Relaxed point defects in MoTe3Ga (P3)

Each is one defect in a periodic cell, named by the atoms that it adds and removes. Nearby atoms may have rearranged, and its site needn't be the most stable one. Unless it was free, the lattice is the bulk crystal's, which may come from another functional.

Ga in place of one Mo atom (Ga37Mo35Te108, charge +1), relaxed in r2SCAN+rVV10:
180
Lattice="10.6019 6.121 0 0 12.2421 0 0 0 39.6517" pbc="T T T"
Mo 1.771 1.023 0.013
Mo 0 4.081 0.014
Mo 3.535 4.076 0.014
Mo 7.068 4.081 0.014
Mo 1.763 7.142 0.014
Mo 5.305 7.144 0.014
Mo 8.831 7.143 0.014
Mo 0.002 10.197 0.014
Mo 3.533 10.202 0.014
Mo 7.07 10.197 0.014
Mo 5.297 13.263 0.014
Mo 8.839 13.265 0.014
Te 3.534 2.04 1.823
Te 1.771 5.095 1.812
Te 5.303 5.108 1.813
Te 0 8.161 1.822
Te 3.526 8.16 1.812
Te 7.068 8.162 1.823
Te 10.595 8.161 1.812
Te 1.769 11.23 1.813
Te 5.306 11.215 1.812
Te 8.837 11.229 1.813
Te 7.061 14.281 1.812
Te 8.839 17.337 1.813
Te 1.184 2.033 5.712
Te 4.707 4.069 5.712
Te 1.175 6.121 5.718
Te 8.243 6.122 5.717
Te 4.718 8.154 5.712
Te 1.173 10.19 5.711
Te 8.241 10.19 5.711
Te 4.709 12.242 5.717
Te 8.251 14.276 5.713
Ga 2.353 4.076 6.971
Ga 5.886 6.111 6.971
Ga 2.36 8.158 6.971
Ga 9.429 8.158 6.971
Ga 5.887 10.198 6.971
Ga 2.352 12.232 6.97
Ga 9.419 12.232 6.97
Ga 5.894 14.279 6.972
Ga 9.422 16.32 6.971
Ga 2.349 4.078 9.399
Ga 5.884 6.106 9.399
Ga 2.362 8.154 9.399
Ga 9.43 8.154 9.399
Ga 5.884 10.198 9.399
Ga 2.349 12.227 9.398
Ga 9.417 12.227 9.398
Ga 5.896 14.275 9.4
Ga 9.418 16.32 9.399
Te 1.187 2.03 10.654
Te 4.703 4.062 10.653
Te 1.17 6.122 10.651
Te 8.239 6.122 10.652
Te 4.721 8.15 10.654
Te 1.17 10.183 10.653
Te 8.237 10.183 10.652
Te 4.704 12.242 10.651
Te 8.255 14.271 10.654
Te 1.773 5.088 14.488
Te 5.31 5.115 14.489
Te 0.002 8.162 14.476
Te 3.518 8.162 14.491
Te 7.066 8.163 14.477
Te 10.587 8.164 14.49
Te 1.774 11.241 14.488
Te 5.309 11.214 14.489
Te 8.843 11.236 14.488
Te 3.533 14.28 14.478
Te 7.05 14.285 14.49
Te 8.842 17.33 14.491
Mo 1.764 1.031 16.291
Mo 0.002 4.083 16.291
Mo 3.544 4.077 16.282
Mo 7.067 4.082 16.292
Mo 1.761 7.131 16.288
Mo 5.299 7.148 16.288
Mo 8.829 7.138 16.284
Mo 0.014 10.201 16.284
Mo 3.534 10.208 16.285
Mo 7.075 10.203 16.285
Mo 5.293 13.257 16.291
Mo 8.833 13.274 16.282
Te 3.532 2.046 18.093
Te 1.78 5.09 18.09
Te 5.295 5.102 18.09
Te -0.001 8.164 18.078
Te 3.527 8.165 18.078
Te 7.068 8.165 18.08
Te 10.591 8.164 18.087
Te 1.771 11.229 18.088
Te 5.303 11.218 18.089
Te 8.836 11.231 18.083
Te 7.065 14.283 18.085
Te 8.842 17.34 18.082
Te 1.766 7.209 21.429
Te 1.56 1.008 21.535
Te 7.071 4.095 21.531
Te 8.71 7.131 21.527
Te 5.26 7.218 21.463
Te 7.065 10.22 21.537
Te 10.576 10.188 21.542
Te 5.422 13.305 21.547
Te 8.888 13.26 21.502
Te 10.571 16.303 21.543
Te 3.527 10.205 21.564
Te 3.533 4.074 21.897
Mo 5.458 5.329 23.344
Mo 1.6 5.351 23.322
Mo 0.029 8.102 23.338
Mo 3.495 8.103 23.346
Mo 6.975 8.179 23.35
Mo 8.842 11.262 23.347
Mo 7.241 14.312 23.348
Mo 8.796 5.096 23.354
Mo 10.374 8.157 23.354
Mo 1.692 11.135 23.36
Mo 5.345 11.163 23.363
Ga 3.486 13.217 23.406
Te 3.518 4.015 24.708
Te 10.59 10.199 25.149
Te 1.513 0.985 25.222
Te 7.062 4.094 25.173
Te 8.703 7.122 25.178
Te 1.763 7.179 25.24
Te 5.245 7.213 25.231
Te 3.525 10.189 25.155
Te 7.088 10.212 25.165
Te 5.459 13.276 25.195
Te 8.893 13.265 25.185
Te 10.572 16.286 25.155
Te 2.401 4.095 28.939
Te 5.919 6.134 29.01
Te 2.383 8.18 29.015
Te 9.452 8.179 28.992
Te 5.904 10.216 28.994
Te 9.451 12.248 29.006
Te 2.387 12.252 28.989
Te 5.916 14.302 29.012
Te 9.44 16.335 28.999
Ga 1.212 2.063 30.23
Ga 1.214 6.114 30.24
Ga 4.733 4.097 30.258
Ga 8.277 6.134 30.257
Ga 4.739 8.18 30.263
Ga 1.197 10.225 30.254
Ga 8.263 10.21 30.252
Ga 4.734 12.253 30.258
Ga 8.27 14.295 30.261
Ga 1.206 2.058 32.665
Ga 4.727 4.1 32.686
Ga 1.206 6.119 32.672
Ga 8.27 6.13 32.684
Ga 4.733 8.177 32.689
Ga 1.192 10.218 32.68
Ga 8.258 10.215 32.679
Ga 4.736 12.251 32.684
Ga 8.263 14.296 32.687
Te 2.377 4.085 33.946
Te 5.915 6.14 33.943
Te 2.364 8.17 33.929
Te 9.446 8.177 33.924
Te 2.376 12.262 33.931
Te 9.451 12.256 33.929
Te 5.901 14.297 33.94
Te 9.446 16.33 33.946
Te 5.912 10.211 33.952
Te 0.005 2.04 37.868
Te 3.534 2.04 37.856
Te 1.765 5.105 37.868
Te 5.298 5.097 37.868
Te 8.833 5.105 37.868
Te 0 8.161 37.856
Te 3.538 8.161 37.868
Te 7.068 8.161 37.856
Te 1.764 11.219 37.867
Te 5.299 11.226 37.869
Te 8.832 11.218 37.867
Te 7.073 14.282 37.868

Ga in place of one Mo atom (Ga37Mo35Te108, charge -1, atomic moments summing to 1.8 μB), loosely relaxed in r2SCAN+rVV10:
180
Lattice="10.6019 6.121 0 0 12.2421 0 0 0 39.6517" pbc="T T T"
Mo 1.772 1.024 0.009
Mo 0.001 4.081 0.009
Mo 3.537 4.077 0.009
Mo 7.069 4.081 0.009
Mo 1.764 7.143 0.009
Mo 5.306 7.145 0.009
Mo 8.833 7.143 0.009
Mo 0.003 10.198 0.009
Mo 3.535 10.203 0.009
Mo 7.071 10.198 0.009
Mo 5.299 13.264 0.009
Mo 8.84 13.266 0.009
Te 3.535 2.041 1.819
Te 1.772 5.095 1.807
Te 5.305 5.109 1.808
Te 0.001 8.162 1.819
Te 3.527 8.161 1.807
Te 7.069 8.162 1.819
Te 10.595 8.161 1.807
Te 1.771 11.23 1.808
Te 5.306 11.216 1.807
Te 8.839 11.23 1.808
Te 7.061 14.282 1.808
Te 8.84 17.337 1.808
Te 1.191 2.041 5.736
Te 4.706 4.077 5.735
Te 1.178 6.134 5.737
Te 8.246 6.135 5.736
Te 4.724 8.162 5.737
Te 1.172 10.196 5.735
Te 8.241 10.197 5.735
Te 4.712 12.255 5.737
Te 8.258 14.282 5.735
Ga 2.353 4.091 7.001
Ga 5.891 6.118 6.999
Ga 2.366 8.168 7.001
Ga 9.435 8.169 7
Ga 5.888 10.211 7.001
Ga 2.356 12.239 6.998
Ga 9.425 12.239 6.998
Ga 5.9 14.29 6.999
Ga 9.421 16.332 6.999
Ga 2.356 4.087 9.427
Ga 5.888 6.12 9.425
Ga 2.364 8.165 9.427
Ga 9.431 8.164 9.426
Ga 5.888 10.209 9.427
Ga 2.354 12.24 9.424
Ga 9.423 12.24 9.424
Ga 5.898 14.286 9.425
Ga 9.424 16.33 9.425
Te 1.189 2.04 10.682
Te 4.71 4.075 10.682
Te 1.174 6.131 10.68
Te 8.242 6.131 10.68
Te 4.723 8.163 10.684
Te 1.176 10.197 10.682
Te 8.243 10.196 10.681
Te 4.708 12.253 10.679
Te 8.258 14.283 10.68
Te 3.537 2.06 14.497
Te 1.781 5.1 14.511
Te 5.311 5.126 14.509
Te 0.004 8.176 14.494
Te 3.522 8.176 14.509
Te 7.071 8.175 14.494
Te 10.59 8.175 14.506
Te 5.313 11.225 14.505
Te 8.848 11.248 14.507
Te 1.779 11.253 14.504
Te 7.055 14.297 14.507
Te 8.845 17.342 14.51
Mo 1.767 1.044 16.298
Mo 0.006 4.091 16.3
Mo 3.549 4.095 16.307
Mo 7.071 4.091 16.302
Mo 1.763 7.146 16.298
Mo 8.834 7.149 16.297
Mo 5.304 7.162 16.298
Mo 0.02 10.215 16.297
Mo 3.539 10.224 16.298
Mo 7.078 10.215 16.296
Mo 5.299 13.269 16.297
Mo 8.835 13.286 16.297
Te 3.537 2.053 18.107
Te 1.773 5.108 18.107
Te 5.309 5.121 18.11
Te 8.845 5.107 18.098
Te 0.002 8.177 18.095
Te 3.53 8.18 18.094
Te 7.072 8.177 18.095
Te 10.599 8.171 18.105
Te 1.777 11.248 18.104
Te 5.308 11.235 18.104
Te 8.842 11.238 18.098
Te 7.062 14.29 18.104
Te 3.529 4.249 21.389
Te 1.747 7.231 21.443
Te 5.269 7.241 21.449
Te 8.746 7.101 21.492
Te 10.597 10.149 21.55
Te 0.003 10.213 21.545
Te 7.048 10.21 21.549
Te 8.878 13.225 21.485
Te 7.055 16.267 21.535
Te 3.52 10.257 21.58
Te 1.706 1.062 21.657
Te 5.321 13.302 21.667
Mo 1.754 5.243 23.225
Mo 5.301 5.228 23.213
Mo 8.799 5.085 23.33
Mo 7.021 8.139 23.318
Mo 3.498 8.157 23.318
Mo 8.836 11.226 23.331
Mo 10.597 14.254 23.319
Mo 10.403 8.072 23.361
Mo 5.33 11.128 23.414
Mo 1.718 11.151 23.41
Mo 7.23 14.206 23.366
Ga 3.518 13.597 23.677
Te 3.529 3.901 24.8
Te 0.058 4.059 25.062
Te 6.979 4.061 25.074
Te 1.773 7.115 25.134
Te 5.231 7.12 25.126
Te 8.698 7.075 25.182
Te 7.123 10.133 25.154
Te 3.519 10.163 25.188
Te 8.928 13.215 25.186
Te 10.547 16.264 25.152
Te 1.468 0.913 25.329
Te 5.552 13.121 25.342
Te 2.376 4.09 28.919
Te 5.905 6.128 28.973
Te 2.364 8.175 28.975
Te 9.436 8.175 28.958
Te 5.887 10.214 28.957
Te 2.383 12.241 28.97
Te 9.434 12.243 28.983
Te 5.898 14.307 28.985
Te 9.42 16.33 28.976
Ga 1.198 2.059 30.194
Ga 4.711 4.098 30.227
Ga 1.201 6.109 30.209
Ga 8.258 6.135 30.225
Ga 4.722 8.174 30.219
Ga 1.184 10.214 30.221
Ga 8.245 10.202 30.215
Ga 4.729 12.251 30.23
Ga 8.25 14.288 30.234
Ga 1.186 2.046 32.625
Ga 1.19 6.117 32.638
Ga 4.717 8.165 32.646
Ga 1.181 10.207 32.648
Ga 8.246 10.204 32.642
Ga 4.71 4.093 32.653
Ga 8.256 6.128 32.652
Ga 4.726 12.246 32.655
Ga 8.25 14.284 32.659
Te 2.357 4.076 33.919
Te 5.9 6.134 33.918
Te 2.354 8.163 33.91
Te 9.433 8.171 33.907
Te 5.898 10.199 33.921
Te 9.437 12.244 33.909
Te 2.362 12.257 33.906
Te 5.888 14.294 33.92
Te 9.432 16.324 33.919
Te 0.007 2.04 37.861
Te 3.536 2.042 37.851
Te 1.766 5.107 37.861
Te 5.299 5.098 37.861
Te 8.834 5.107 37.862
Te 0.002 8.163 37.851
Te 3.54 8.161 37.861
Te 7.07 8.163 37.851
Te 1.765 11.219 37.861
Te 5.3 11.228 37.861
Te 8.833 11.219 37.861
Te 7.075 14.283 37.862

Ga in place of one Mo atom (Ga37Mo35Te108, charge -3), relaxed in r2SCAN+rVV10:
180
Lattice="10.6019 6.121 0 0 12.2421 0 0 0 39.6517" pbc="T T T"
Mo 1.791 1.039 0.012
Mo 0.015 4.095 0.012
Mo 3.515 4.068 0.013
Mo 7.083 4.095 0.012
Mo 1.739 7.138 0.013
Mo 8.807 7.137 0.013
Mo 5.325 7.16 0.012
Mo 3.55 10.216 0.012
Mo 7.049 10.19 0.013
Mo 5.273 13.259 0.013
Mo 8.858 13.281 0.012
Mo 10.582 16.311 0.013
Te 3.532 2.047 1.837
Te 1.769 5.1 1.821
Te 5.299 5.111 1.804
Te 3.522 8.163 1.803
Te 7.066 8.168 1.837
Te 10.59 8.163 1.803
Te 1.765 11.232 1.803
Te 5.303 11.221 1.822
Te 8.833 11.233 1.804
Te 7.056 14.284 1.803
Te 10.6 14.289 1.837
Te 8.837 17.342 1.822
Te 1.185 2.03 5.722
Te 4.709 4.067 5.721
Te 1.177 6.12 5.725
Te 8.245 6.121 5.725
Te 4.719 8.151 5.721
Te 1.175 10.188 5.72
Te 8.243 10.188 5.72
Te 4.711 12.241 5.724
Te 8.253 14.272 5.721
Ga 2.356 4.072 6.987
Ga 5.89 6.106 6.988
Ga 2.364 8.154 6.988
Ga 9.432 8.154 6.988
Ga 5.891 10.193 6.987
Ga 2.356 12.227 6.987
Ga 9.424 12.226 6.988
Ga 5.898 14.274 6.988
Ga 9.424 16.315 6.986
Ga 2.351 4.079 9.419
Ga 5.884 6.111 9.42
Ga 2.362 8.158 9.419
Ga 9.431 8.159 9.42
Ga 5.885 10.201 9.419
Ga 2.349 12.231 9.418
Ga 9.417 12.231 9.419
Ga 5.896 14.279 9.419
Ga 9.419 16.322 9.418
Te 1.188 2.033 10.685
Te 4.704 4.066 10.683
Te 1.171 6.125 10.679
Te 8.24 6.126 10.679
Te 4.721 8.155 10.686
Te 1.169 10.186 10.683
Te 8.237 10.186 10.683
Te 4.705 12.246 10.679
Te 8.255 14.276 10.684
Te 3.542 2.052 14.517
Te 1.786 5.095 14.528
Te 5.316 5.12 14.527
Te 0.01 8.17 14.512
Te 3.529 8.17 14.531
Te 7.077 8.169 14.513
Te 10.599 8.169 14.526
Te 1.788 11.247 14.523
Te 5.318 11.22 14.525
Te 8.855 11.242 14.528
Te 7.062 14.29 14.524
Te 8.85 17.338 14.528
Mo 1.773 1.036 16.32
Mo 0.016 4.086 16.32
Mo 3.554 4.092 16.324
Mo 7.076 4.085 16.319
Mo 1.769 7.139 16.317
Mo 8.842 7.146 16.317
Mo 5.312 7.155 16.317
Mo 0.025 10.21 16.314
Mo 3.547 10.218 16.32
Mo 7.084 10.208 16.316
Mo 5.307 13.263 16.317
Mo 8.841 13.282 16.316
Te 0.004 2.046 18.13
Te 3.544 2.049 18.129
Te 1.783 5.105 18.133
Te 5.315 5.115 18.132
Te 0.008 8.172 18.114
Te 3.537 8.173 18.118
Te 7.078 8.171 18.116
Te 1.781 11.24 18.128
Te 5.318 11.231 18.128
Te 8.851 11.235 18.12
Te 7.069 14.287 18.127
Te 8.85 17.344 18.118
Te 3.535 4.205 21.522
Te 8.744 7.083 21.495
Te 1.746 7.221 21.469
Te 5.279 7.201 21.506
Te 7.097 10.174 21.529
Te 8.866 13.22 21.515
Te 10.554 16.292 21.528
Te 1.664 0.978 21.648
Te 0.035 4.025 21.584
Te 3.529 10.23 21.575
Te 7.047 16.278 21.559
Te 5.315 13.257 21.679
Mo 8.803 5.081 23.35
Mo 5.362 5.222 23.312
Mo 1.753 5.28 23.291
Mo 7.057 8.15 23.337
Mo 3.495 8.16 23.336
Mo 8.841 11.212 23.343
Mo 10.592 14.244 23.333
Mo 10.382 8.062 23.355
Mo 1.678 11.084 23.368
Mo 5.379 11.088 23.377
Mo 7.209 14.238 23.365
Ga 3.499 14.104 23.517
Te 3.547 4.14 25.015
Te 0.066 4.038 25.079
Te 7.024 16.293 25.131
Te 1.564 0.91 25.184
Te 8.724 7.071 25.2
Te 1.755 7.167 25.174
Te 5.266 7.181 25.152
Te 7.138 10.143 25.173
Te 3.523 10.194 25.153
Te 5.427 13.153 25.197
Te 8.891 13.219 25.176
Te 10.545 16.259 25.168
Te 2.363 4.087 28.914
Te 5.904 6.124 28.939
Te 9.437 8.176 28.938
Te 5.886 10.212 28.935
Te 2.369 12.245 28.933
Te 5.898 14.299 28.936
Te 2.365 8.175 28.951
Te 9.437 12.238 28.955
Te 9.419 16.332 28.95
Ga 1.192 2.052 30.185
Ga 4.716 4.088 30.191
Ga 1.197 6.115 30.193
Ga 8.254 6.135 30.197
Ga 4.723 8.168 30.193
Ga 1.184 10.216 30.194
Ga 8.245 10.203 30.193
Ga 4.719 12.253 30.192
Ga 8.245 14.285 30.195
Ga 1.183 2.041 32.616
Ga 4.708 4.086 32.62
Ga 1.186 6.119 32.621
Ga 8.248 6.128 32.624
Ga 4.716 8.163 32.621
Ga 1.18 10.21 32.622
Ga 8.243 10.205 32.621
Ga 4.72 12.25 32.621
Ga 8.24 14.283 32.623
Te 2.36 4.076 33.896
Te 5.894 6.127 33.893
Te 2.355 8.166 33.887
Te 9.425 8.169 33.889
Te 5.893 10.202 33.894
Te 9.43 12.249 33.885
Te 2.365 12.251 33.891
Te 5.885 14.291 33.898
Te 9.427 16.321 33.887
Te 3.533 2.047 37.84
Te 7.067 8.168 37.84
Te 10.6 14.289 37.84
Te 0.001 2.042 37.873
Te 1.764 5.111 37.855
Te 5.294 5.101 37.873
Te 8.831 5.111 37.854
Te 3.535 8.163 37.873
Te 1.76 11.222 37.873
Te 5.298 11.232 37.854
Te 8.828 11.222 37.872
Te 7.069 14.284 37.873

Ga in place of one Te atom (Ga37Mo36Te107, charge +1), relaxed in r2SCAN+rVV10:
180
Lattice="10.6019 6.121 0 0 12.2421 0 0 0 39.6517" pbc="T T T"
Mo 3.381 3.964 0.034
Mo 1.912 7.058 0.043
Mo 8.781 7.1 0.038
Mo 3.435 10.107 0.033
Mo 7.239 10.145 0.04
Mo 0.062 10.347 0.03
Mo 10.551 10.441 0.002
Mo 8.74 13.207 0.039
Mo 5.322 13.419 0.025
Mo 5.351 7.268 0.08
Mo 7.213 16.274 0.07
Ga 0.329 2.168 1.267
Te 5.289 5.079 1.738
Te 0.026 8.172 1.73
Te 5.328 11.218 1.706
Te 1.747 5.07 1.897
Te 3.552 8.147 1.9
Te 7.161 8.182 1.913
Te 1.808 11.21 1.9
Te 8.84 11.251 1.917
Te 3.533 14.238 1.901
Te 7.075 14.29 1.895
Te 8.924 17.384 1.889
Te 1.085 2.03 5.572
Te 4.641 4.06 5.635
Te 1.103 10.173 5.649
Te 4.65 12.233 5.631
Te 1.105 6.127 5.658
Te 8.169 6.111 5.66
Te 4.663 8.145 5.669
Te 8.169 10.179 5.661
Te 8.198 14.267 5.668
Ga 2.277 4.06 6.872
Ga 5.817 6.095 6.916
Ga 9.362 8.148 6.906
Ga 2.3 8.154 6.917
Ga 5.816 10.2 6.917
Ga 2.28 12.241 6.863
Ga 9.356 12.22 6.919
Ga 5.825 14.271 6.904
Ga 9.358 16.316 6.917
Ga 2.282 4.064 9.307
Ga 5.821 6.105 9.342
Ga 9.363 8.149 9.337
Ga 2.295 8.153 9.342
Ga 5.819 10.197 9.342
Ga 2.281 12.235 9.299
Ga 9.356 12.224 9.343
Ga 5.826 14.272 9.333
Ga 9.355 16.316 9.342
Te 1.123 2.024 10.579
Te 4.63 4.063 10.58
Te 1.115 6.105 10.581
Te 8.176 6.115 10.594
Te 4.654 8.149 10.594
Te 1.112 10.196 10.583
Te 8.175 10.182 10.594
Te 4.627 12.24 10.579
Te 8.185 14.269 10.591
Te 1.784 5.083 14.494
Te 5.317 5.103 14.493
Te 0.01 8.153 14.483
Te 3.531 8.154 14.496
Te 7.077 8.153 14.483
Te 10.599 8.154 14.496
Te 1.783 11.224 14.493
Te 5.318 11.204 14.493
Te 8.851 11.225 14.493
Te 3.543 14.275 14.484
Te 7.065 14.275 14.496
Te 8.852 17.325 14.494
Mo 0.011 4.074 16.294
Mo 3.553 4.07 16.291
Mo 1.771 7.128 16.292
Mo 5.309 7.141 16.291
Mo 8.839 7.128 16.292
Mo 0.019 10.191 16.291
Mo 3.545 10.195 16.294
Mo 7.087 10.191 16.291
Mo 5.305 13.249 16.292
Mo 1.775 13.262 16.292
Mo 8.844 13.262 16.292
Mo 7.079 16.316 16.294
Te 0.003 2.033 18.092
Te 1.781 5.089 18.092
Te 5.313 5.099 18.092
Te 0.009 8.154 18.093
Te 3.537 8.154 18.092
Te 7.077 8.154 18.093
Te 1.779 11.22 18.092
Te 5.315 11.21 18.092
Te 8.847 11.22 18.092
Te 3.543 14.275 18.093
Te 7.071 14.275 18.092
Te 8.849 17.331 18.092
Te 1.753 1.024 21.554
Te 3.53 4.08 21.554
Te 7.058 4.08 21.552
Te 1.755 7.135 21.554
Te 5.287 7.145 21.554
Te 8.823 7.135 21.554
Te 3.524 10.201 21.552
Te 7.064 10.201 21.554
Te 10.592 10.201 21.552
Te 5.289 13.256 21.553
Te 8.821 13.266 21.554
Te 10.598 16.322 21.554
Mo 3.523 2.039 23.351
Mo 1.758 5.092 23.354
Mo 5.296 5.106 23.354
Mo 3.514 8.164 23.355
Mo 7.057 8.16 23.352
Mo 10.582 8.164 23.354
Mo 1.762 11.227 23.354
Mo 5.292 11.213 23.354
Mo 8.83 11.227 23.354
Mo 7.049 14.285 23.354
Mo 10.591 14.281 23.351
Mo 8.826 17.334 23.354
Te 3.537 4.079 25.149
Te 0.003 10.2 25.15
Te 7.071 10.2 25.15
Te 1.751 1.03 25.151
Te 7.058 4.08 25.164
Te 1.751 7.129 25.152
Te 8.819 7.129 25.152
Te 5.285 7.151 25.151
Te 3.524 10.201 25.164
Te 10.592 10.201 25.164
Te 5.285 13.25 25.152
Te 8.819 13.272 25.151
Te 2.381 4.097 29.04
Te 5.93 6.137 29.042
Te 2.396 8.185 29.04
Te 9.452 8.182 29.043
Te 5.918 10.215 29.046
Te 2.393 12.255 29.04
Te 9.456 12.252 29.042
Te 5.924 14.304 29.039
Te 9.447 16.345 29.045
Ga 1.205 2.054 30.292
Ga 4.743 4.101 30.292
Ga 1.212 6.141 30.29
Ga 8.278 6.141 30.311
Ga 4.745 8.174 30.308
Ga 1.209 10.22 30.294
Ga 8.276 10.218 30.307
Ga 4.747 12.258 30.296
Ga 8.276 14.299 30.294
Ga 1.201 2.055 32.72
Ga 4.746 4.099 32.72
Ga 1.217 6.137 32.716
Ga 8.276 6.137 32.743
Ga 4.744 8.172 32.738
Ga 1.209 10.219 32.722
Ga 8.275 10.214 32.738
Ga 4.752 12.252 32.724
Ga 8.274 14.298 32.722
Te 2.391 4.089 33.971
Te 5.919 6.135 34.004
Te 2.377 8.178 33.985
Te 9.454 8.177 34.005
Te 5.922 10.212 34.001
Te 2.393 12.266 33.973
Te 9.466 12.266 33.974
Te 5.916 14.299 33.978
Te 9.462 16.329 33.986
Te 1.772 5.123 37.81
Te 7.108 8.149 37.845
Te 1.805 11.129 37.753
Te 8.798 11.26 37.778
Te 3.591 14.271 37.769
Te 7.105 14.321 37.848
Te 8.856 5.128 37.853
Te 3.6 8.124 37.855
Te 0.068 2.05 38.041
Te 5.312 5.092 38.048
Te 0.029 8.156 37.997
Te 5.325 11.224 38.009
Mo 2.011 13.066 39.617

Ga in place of one Te atom (Ga37Mo36Te107, charge -1), relaxed in r2SCAN+rVV10:
180
Lattice="10.6019 6.121 0 0 12.2421 0 0 0 39.6517" pbc="T T T"
Mo 1.771 1.023 0.009
Mo 0 4.081 0.009
Mo 3.536 4.076 0.01
Mo 7.068 4.081 0.009
Mo 1.764 7.142 0.009
Mo 5.305 7.143 0.009
Mo 8.831 7.142 0.009
Mo 0.002 10.197 0.01
Mo 3.534 10.202 0.009
Mo 7.07 10.197 0.01
Mo 5.297 13.264 0.01
Mo 8.84 13.265 0.01
Te 3.534 2.04 1.821
Te 1.771 5.094 1.808
Te 5.304 5.108 1.809
Te 0 8.161 1.82
Te 3.527 8.161 1.808
Te 7.068 8.161 1.82
Te 10.594 8.161 1.808
Te 1.77 11.229 1.809
Te 5.306 11.215 1.808
Te 8.838 11.229 1.809
Te 7.061 14.281 1.808
Te 8.84 17.337 1.808
Te 1.187 2.033 5.735
Te 4.706 4.069 5.736
Te 1.175 6.126 5.736
Te 8.243 6.126 5.736
Te 4.722 8.153 5.735
Te 1.171 10.19 5.735
Te 8.239 10.19 5.735
Te 4.709 12.246 5.736
Te 8.255 14.276 5.734
Ga 2.352 4.081 6.996
Ga 5.888 6.11 6.999
Ga 2.364 8.16 6.997
Ga 9.432 8.16 6.997
Ga 5.886 10.202 6.997
Ga 2.354 12.231 6.998
Ga 9.421 12.231 6.997
Ga 5.898 14.28 6.998
Ga 9.419 16.323 6.997
Ga 2.351 4.081 9.422
Ga 5.888 6.109 9.425
Ga 2.364 8.158 9.422
Ga 9.432 8.156 9.423
Ga 5.885 10.201 9.423
Ga 2.354 12.23 9.424
Ga 9.421 12.23 9.423
Ga 5.898 14.278 9.424
Ga 9.42 16.323 9.423
Te 1.19 2.033 10.678
Te 4.704 4.064 10.677
Te 1.174 6.126 10.676
Te 8.242 6.125 10.679
Te 4.723 8.153 10.679
Te 1.171 10.186 10.677
Te 8.239 10.185 10.676
Te 4.709 12.246 10.678
Te 8.259 14.274 10.678
Te 1.769 5.086 14.491
Te 5.313 5.116 14.49
Te 0 8.159 14.482
Te 3.517 8.158 14.497
Te 7.067 8.16 14.483
Te 10.586 8.159 14.497
Te 1.773 11.233 14.498
Te 5.309 11.205 14.498
Te 8.842 11.232 14.497
Te 3.533 14.273 14.476
Te 7.05 14.281 14.496
Te 8.843 17.326 14.499
Mo 1.766 1.029 16.29
Mo 0.002 4.078 16.293
Mo 3.545 4.074 16.27
Mo 7.064 4.079 16.292
Mo 1.76 7.128 16.289
Mo 5.298 7.146 16.29
Mo 8.829 7.133 16.288
Mo 0.01 10.194 16.289
Mo 3.533 10.198 16.29
Mo 7.078 10.195 16.289
Mo 5.292 13.254 16.289
Mo 8.833 13.27 16.285
Te 3.534 2.05 18.092
Te 1.783 5.085 18.09
Te 5.292 5.098 18.091
Te 3.525 8.158 18.093
Te 7.068 8.157 18.094
Te 10.594 8.158 18.094
Te 1.771 11.225 18.093
Te 5.302 11.213 18.092
Te 8.837 11.229 18.092
Te 7.061 14.278 18.091
Te 10.599 14.277 18.093
Te 8.838 17.336 18.091
Te 1.76 1.043 21.495
Te 0.011 4.078 21.495
Te 7.026 4.073 21.5
Te 1.765 7.107 21.499
Te 5.269 7.121 21.496
Te 7.062 10.201 21.481
Te 5.275 13.279 21.5
Te 10.592 16.316 21.484
Te 8.814 7.127 21.587
Te 3.521 10.205 21.586
Te 8.824 13.26 21.595
Ga 3.521 4.079 22.099
Mo 0.036 2.075 23.32
Mo 3.51 8.092 23.323
Mo 0.061 8.206 23.32
Mo 6.981 8.206 23.314
Mo 8.82 11.135 23.322
Mo 5.365 11.25 23.316
Mo 1.679 11.262 23.318
Mo 6.987 14.315 23.332
Mo 8.826 17.243 23.319
Mo 1.601 5.174 23.369
Mo 5.442 5.194 23.365
Mo 3.514 14.103 23.361
Te 3.533 4.075 24.989
Te 8.805 7.121 25.044
Te 8.827 13.262 25.05
Te -0.001 10.197 25.144
Te 3.52 10.211 25.057
Te 7.066 10.198 25.142
Te 1.709 1.006 25.171
Te 1.741 7.162 25.173
Te 5.285 7.192 25.173
Te 10.55 10.181 25.188
Te 5.305 13.216 25.173
Te 7.089 16.31 25.188
Te 2.362 4.087 28.949
Te 5.899 6.123 28.975
Te 2.367 8.179 28.978
Te 9.428 8.169 28.953
Te 5.885 10.208 28.972
Te 2.37 12.24 28.973
Te 9.431 12.247 28.952
Te 5.898 14.299 28.978
Te 9.422 16.33 28.977
Ga 1.181 2.048 30.205
Ga 4.712 4.09 30.226
Ga 1.184 6.123 30.208
Ga 8.255 6.132 30.225
Ga 4.718 8.165 30.23
Ga 1.181 10.211 30.229
Ga 8.254 10.209 30.209
Ga 4.722 12.25 30.229
Ga 8.253 14.283 30.223
Ga 1.181 2.046 32.635
Ga 1.186 6.123 32.637
Ga 8.249 10.21 32.639
Ga 4.713 4.088 32.653
Ga 8.253 6.126 32.652
Ga 4.715 8.163 32.656
Ga 1.181 10.21 32.655
Ga 4.721 12.245 32.655
Ga 8.247 14.284 32.65
Te 2.358 4.079 33.914
Te 5.898 6.129 33.92
Te 2.351 8.165 33.915
Te 9.425 8.172 33.909
Te 5.9 10.2 33.919
Te 2.362 12.258 33.914
Te 9.435 12.25 33.909
Te 5.887 14.289 33.92
Te 9.428 16.321 33.919
Te 0.005 2.04 37.861
Te 3.534 2.04 37.85
Te 1.765 5.106 37.861
Te 5.297 5.096 37.861
Te 8.833 5.106 37.861
Te 0 8.161 37.85
Te 3.54 8.161 37.861
Te 7.068 8.161 37.85
Te 1.763 11.217 37.86
Te 5.299 11.227 37.861
Te 8.831 11.218 37.86
Te 7.074 14.282 37.861
